Relaxed surfaces of Li (Fm-3m)

Miller indices refer to the conventional cell with roughly a = 4.4 Å. A slab's termination, or an adsorbate's site, needn't be the most stable one. Unless it was free, the lattice is the bulk crystal's, which may come from another functional.

A (100) slab (Li4), relaxed in r2SCAN:
4
Lattice="3.0961 0 0 0 3.0961 0 0 0 20.6279" pbc="T T F"
Li 0 0 7.044
Li 1.548 1.548 9.201
Li 0 0 11.427
Li 1.548 1.548 13.584

A (100) slab with H added as an adsorbate (HLi16), relaxed in r2SCAN with the first 8 atoms held:
17
Lattice="6.1922 0 0 0 6.1922 0 0 0 20.6279" pbc="T T F"
Li 0 0 5.794
Li 3.096 0 5.794
Li 0 3.096 5.794
Li 3.096 3.096 5.794
Li 1.548 1.548 7.951
Li 4.644 1.548 7.951
Li 1.548 4.644 7.951
Li 4.644 4.644 7.951
Li 3.096 0 10.011
Li 0 3.096 10.011
Li 0 0 10.211
Li 3.096 3.096 10.214
H 0 0 12.181
Li 1.453 1.453 12.174
Li 4.739 1.453 12.174
Li 1.453 4.739 12.174
Li 4.739 4.739 12.174

A (100) slab with H added as an adsorbate (HLi16), relaxed in r2SCAN with the first 8 atoms held:
17
Lattice="6.1922 0 0 0 6.1922 0 0 0 20.6279" pbc="T T F"
Li 0 0 5.794
Li 3.096 0 5.794
Li 0 3.096 5.794
Li 3.096 3.096 5.794
Li 1.548 1.548 7.951
Li 4.644 1.548 7.951
Li 1.548 4.644 7.951
Li 4.644 4.644 7.951
Li 3.096 3.151 10.136
Li 3.096 6.137 10.136
Li 0 0.059 10.277
Li 0 3.037 10.277
H 0 1.548 11.342
Li 1.561 1.548 12.189
Li 4.631 1.548 12.189
Li 1.616 4.644 12.391
Li 4.576 4.644 12.391

A (100) slab with CO added as an adsorbate (CLi16O), relaxed in r2SCAN with the first 8 atoms held:
18
Lattice="6.1922 0 0 0 6.1922 0 0 0 20.6279" pbc="T T F"
Li 0 0 5.794
Li 3.096 0 5.794
Li 0 3.096 5.794
Li 3.096 3.096 5.794
Li 1.548 1.548 7.951
Li 4.644 1.548 7.951
Li 1.548 4.644 7.951
Li 4.644 4.644 7.951
Li 2.851 0 10.144
Li 0.408 3.096 10.204
Li 3.373 3.096 10.224
Li 6.069 0 10.25
C 0.394 0 12.123
Li 5.003 1.514 12.174
Li 5.003 4.678 12.174
Li 1.846 1.553 12.489
Li 1.846 4.639 12.489
O 1.082 0 13.208

A (100) slab with CO added as an adsorbate (CLi16O), relaxed in r2SCAN with the first 8 atoms held:
18
Lattice="6.1922 0 0 0 6.1922 0 0 0 20.6279" pbc="T T F"
Li 0 0 5.794
Li 3.096 0 5.794
Li 0 3.096 5.794
Li 3.096 3.096 5.794
Li 1.548 1.548 7.951
Li 4.644 1.548 7.951
Li 1.548 4.644 7.951
Li 4.644 4.644 7.951
Li 0.168 0.17 10.137
Li 2.705 2.702 10.181
Li 5.728 3.553 10.393
Li 3.552 5.724 10.394
C 5.303 5.302 11.62
O 0.077 0.081 12.02
Li 1.325 1.333 12.305
Li 4.636 0.925 12.379
Li 0.929 4.643 12.376
Li 4.051 4.048 12.554

A (100) slab (Li16), relaxed in r2SCAN with the first 8 atoms held:
16
Lattice="6.1922 0 0 0 6.1922 0 0 0 20.6279" pbc="T T F"
Li 0 0 5.794
Li 3.096 0 5.794
Li 0 3.096 5.794
Li 3.096 3.096 5.794
Li 1.548 1.548 7.951
Li 4.644 1.548 7.951
Li 1.548 4.644 7.951
Li 4.644 4.644 7.951
Li 3.094 0 10.148
Li 6.19 0 10.149
Li 3.093 3.096 10.148
Li 6.189 3.096 10.149
Li 1.549 1.548 12.293
Li 4.644 1.548 12.293
Li 1.549 4.644 12.293
Li 4.644 4.644 12.293
